Relaxed crystal structures

LaMgAl11O19 (P63mc), relaxed in HSE06:
{"group": "P6_3mc", "cell": {"a": 5.58, "c": 22.059}, "sites": [["La", "2b", "1/3", "2/3", 0.0006], ["Mg", "2b", "1/3", "2/3", 0.2759], ["Al", "2a", 0, 0, 0.252], ["Al", "2a", 0, 0, 0.4856], ["Al", "2b", "1/3", "2/3", 0.4373], ["Al", "2b", "1/3", "2/3", 0.5584], ["Al", "2b", "1/3", "2/3", 0.7233], ["Al", "6c", 0.1668, 0.8332, 0.8561], ["Al", "6c", 0.1685, 0.8315, 0.1411], ["O", "2a", 0, 0, 0.1038], ["O", "2a", 0, 0, 0.4025], ["O", "2b", "1/3", "2/3", 0.187], ["O", "2b", "1/3", "2/3", 0.8051], ["O", "6c", 0.148, 0.852, 0.3054], ["O", "6c", 0.1567, 0.8433, 0.6983], ["O", "6c", 0.1805, 0.8195, 0.498], ["O", "6c", 0.4934, 0.5066, 0.9003], ["O", "6c", 0.4961, 0.5039, 0.097]]}

La2SiO4Se (Pbcm), relaxed in HSE06:
{"group": "Pbcm", "cell": {"a": 6.288, "b": 7.335, "c": 11.201}, "sites": [["La", "4c", 0.1078, 0.25, 0], ["La", "4d", 0.3746, 0.5385, 0.25], ["Si", "4c", 0.6129, 0.25, 0], ["O", "8e", 0.2324, 0.579, 0.0327], ["O", "8e", 0.454, 0.2312, 0.6154], ["Se", "4d", 0.0782, 0.8949, 0.25]]}

La2SnO5 (Pnma), relaxed in HSE06:
{"group": "Pnma", "cell": {"a": 7.726, "b": 3.877, "c": 16.412}, "sites": [["La", "4c", 0.1211, 0.25, 0.0823], ["La", "4c", 0.1335, 0.25, 0.745], ["Sn", "4c", 0.1188, 0.25, 0.4282], ["O", "4c", 0.282, 0.25, 0.3293], ["O", "4c", 0.345, 0.25, 0.4956], ["O", "4c", 0.392, 0.25, 0.6721], ["O", "4c", 0.4136, 0.25, 0.9659], ["O", "4c", 0.4124, 0.25, 0.15]]}

La2SnO5 (Pnma), relaxed in HSE06:
{"group": "Pnma", "cell": {"a": 11.159, "b": 3.956, "c": 11.798}, "sites": [["La", "4c", 0.1051, 0.25, 0.2208], ["La", "4c", 0.1316, 0.25, 0.5634], ["Sn", "4c", 0.1825, 0.25, 0.8809], ["O", "4c", 0.4933, 0.25, 0.1008], ["O", "4c", 0.2269, 0.25, 0.0437], ["O", "4c", 0.2668, 0.25, 0.731], ["O", "4c", 0.516, 0.25, 0.6671], ["O", "4c", 0.2606, 0.25, 0.3844]]}

La2NBr2F (Ibam), relaxed in HSE06:
{"group": "Ibam", "cell": {"a": 5.997, "b": 15.02, "c": 5.965}, "sites": [["La", "8j", 0.214, 0.0827, 0], ["N", "4a", 0, 0, 0.25], ["Br", "8j", 0.2362, 0.3197, 0], ["F", "4b", 0.5, 0, 0.25]]}

LaOBr (P4/nmm), relaxed in HSE06:
{"group": "P4/nmm", "origin": 2, "cell": {"a": 4.076, "c": 8.539}, "sites": [["La", "2c", 0.25, 0.25, 0.1422], ["O", "2a", 0.75, 0.25, 0], ["Br", "2c", 0.25, 0.25, 0.6683]]}
